Relaxed surfaces of CuCo3Si4 (R3)

Miller indices refer to the conventional cell with roughly a = 6.3 Å, c = 7.7 Å. A slab's termination, or an adsorbate's site, needn't be the most stable one. Unless it was free, the lattice is the bulk crystal's, which may come from another functional.

A (10-11) slab (9 Co, 3 Cu and 12 Si atoms), relaxed in r2SCAN with the first 8 atoms held:
24
Lattice="4.4352 0 0 -0.0256 4.4352 0 0 0 26.1708" pbc="T T F"
Cu 3.764 0.667 11.505
Si 1.503 1.599 11.544
Si 3.707 2.928 12.437
Co 1.523 3.833 12.386
Co 0.585 1.561 13.723
Si 2.819 0.719 13.76
Si 0.663 3.75 14.571
Co 2.852 2.903 14.666
Cu 3.855 0.574 7.107
Si 1.573 1.546 7.101
Si 3.755 2.819 7.831
Co 1.582 3.776 7.983
Si 2.854 0.703 9.297
Co 0.618 1.543 9.357
Si 0.692 3.727 10.099
Co 2.89 2.867 10.259
Cu 3.711 0.703 15.961
Si 1.469 1.63 16.001
Co 1.491 3.886 16.763
Si 3.674 2.985 16.87
Co 0.547 1.579 18.073
Si 2.773 0.713 18.519
Co 2.765 2.942 18.882
Si 0.551 3.754 18.95

A (10-11) slab (9 Co, 3 Cu and 12 Si atoms), relaxed in r2SCAN with the first 8 atoms held:
24
Lattice="4.4352 0 0 -0.0256 4.4352 0 0 0 26.1592" pbc="T T F"
Si 2.819 0.719 11.543
Co 0.585 1.561 11.505
Co 2.852 2.903 12.448
Si 0.663 3.75 12.353
Cu 3.738 0.693 13.722
Si 1.477 1.625 13.761
Co 1.497 3.859 14.603
Si 3.681 2.953 14.654
Si 2.798 0.739 7.067
Co 0.59 1.5 7.249
Si 0.702 3.727 7.701
Co 2.867 2.877 8.071
Cu 3.75 0.633 9.289
Si 1.478 1.595 9.306
Si 3.71 2.926 10.192
Co 1.522 3.853 10.195
Co 0.543 1.613 15.878
Si 2.781 0.737 16.236
Si 0.543 3.816 16.686
Co 2.782 2.957 16.87
Co 1.699 0.409 18.328
Si 3.8 3.901 18.846
Si 1.68 2.606 18.972
Cu 3.906 1.667 19.145

A (01-12) slab (12 Co, 4 Cu and 16 Si atoms), relaxed in r2SCAN with the first 12 atoms held:
32
Lattice="4.4352 0 0 0 6.2542 0 0 0 26.2961" pbc="T T F"
Si 3.732 0.933 10.848
Co 0.611 5.311 10.785
Co 1.548 1.608 11.454
Cu 3.764 3.127 11.733
Si 1.503 3.757 12.422
Co 2.878 5.589 12.402
Si 0.689 0 12.936
Si 2.819 1.564 13.36
Co 0.585 2.184 13.93
Si 3.707 4.06 13.993
Co 1.523 4.735 14.599
Cu 3.738 0 14.878
Si 2.782 1.967 7.077
Si 3.828 4.119 7.701
Co 0.597 2.234 7.76
Cu 3.769 0.08 8.348
Co 1.678 4.67 8.406
Si 1.498 0.592 9.104
Co 2.893 2.44 9.373
Si 0.72 3.134 9.806
Si 2.889 4.711 10.208
Co 2.844 2.43 15.545
Si 1.466 0.633 15.572
Si 0.627 3.113 16.127
Si 2.818 4.605 16.496
Co 0.552 5.329 16.952
Si 3.641 0.958 17.277
Co 1.431 1.581 17.751
Cu 3.702 3.088 18.24
Co 2.782 5.514 18.528
Si 1.46 3.705 18.658
Si 0.587 6.081 19.147

A (11-23) slab (18 Co, 6 Cu and 24 Si atoms), relaxed in r2SCAN with the first 16 atoms held:
48
Lattice="4.4352 0 0 -0.0256 9.8945 0 0 0 24.6809" pbc="T T F"
Co 2.852 4.834 11.046
Si 3.681 9.82 11.053
Cu 3.738 2.287 11.194
Si 2.793 7.252 11.246
Si 0.663 5.634 11.341
Co 1.523 0.758 11.413
Si 1.477 3.103 11.647
Co 0.56 8.021 11.589
Si 3.681 3.89 13.041
Co 2.827 8.799 13.034
Si 2.793 1.323 13.234
Cu 3.713 6.252 13.182
Si 0.638 9.599 13.329
Co 1.497 4.722 13.401
Co 0.56 2.092 13.577
Si 1.452 7.067 13.635
Si 3.708 1.814 7.037
Cu 3.813 4.208 7.141
Si 2.789 9.208 7.156
Co 2.886 6.853 7.259
Si 0.695 7.593 7.26
Co 1.625 2.735 7.542
Si 1.538 5.047 7.467
Co 0.613 0.081 7.666
Si 3.768 5.857 9.001
Co 2.846 0.855 9.107
Si 2.853 3.308 9.249
Cu 3.742 8.237 9.205
Si 0.671 1.684 9.317
Co 1.547 6.669 9.489
Co 0.593 4.074 9.642
Si 1.463 8.997 9.598
Co 2.802 2.86 14.966
Si 3.653 7.915 15.074
Cu 3.669 0.365 15.177
Si 2.767 5.201 15.291
Co 1.483 8.675 15.321
Si 0.571 3.682 15.36
Co 0.499 6.085 15.477
Si 1.438 1.15 15.68
Co 2.734 6.818 16.906
Co 0.463 0.069 17.333
Si 3.611 1.935 17.288
Co 1.427 2.81 17.264
Si 0.532 7.652 17.297
Cu 3.654 4.295 17.408
Si 2.674 9.174 17.386
Si 1.415 5.095 17.581

A (11-20) slab (12 Co, 4 Cu and 16 Si atoms), relaxed in r2SCAN with the first 12 atoms held:
32
Lattice="4.4352 0 0 0.0512 6.2902 0 0 0 26.6485" pbc="T T F"
Si 0.677 0.02 11.13
Co 2.861 0.626 11.805
Si 1.591 2.532 11.761
Co 3.824 3.102 12.381
Co 1.557 4.719 12.659
Cu 0.646 0.905 13.324
Si 3.747 5.253 13.324
Si 2.907 1.593 13.954
Si 0.703 3.165 14.257
Co 2.887 3.771 14.932
Si 1.616 5.677 14.889
Co 3.85 6.247 15.509
Cu 0.471 0.983 7.208
Si 2.719 1.586 7.563
Si 0.625 3.195 7.973
Si 1.629 5.683 8.477
Co 2.796 3.735 8.739
Co 3.87 6.208 9.305
Co 1.521 1.567 9.639
Si 3.712 2.076 10.12
Cu 0.648 4.046 10.204
Si 2.923 4.728 10.802
Co 1.529 1.529 15.703
Cu 0.715 4.007 16.434
Si 3.695 2.112 16.458
Si 2.956 4.728 17.032
Si 0.596 0.237 17.638
Co 2.793 0.636 17.903
Si 1.607 2.487 18.457
Co 3.843 3.162 18.484
Co 1.547 4.725 18.734
Si 3.755 5.28 19.325
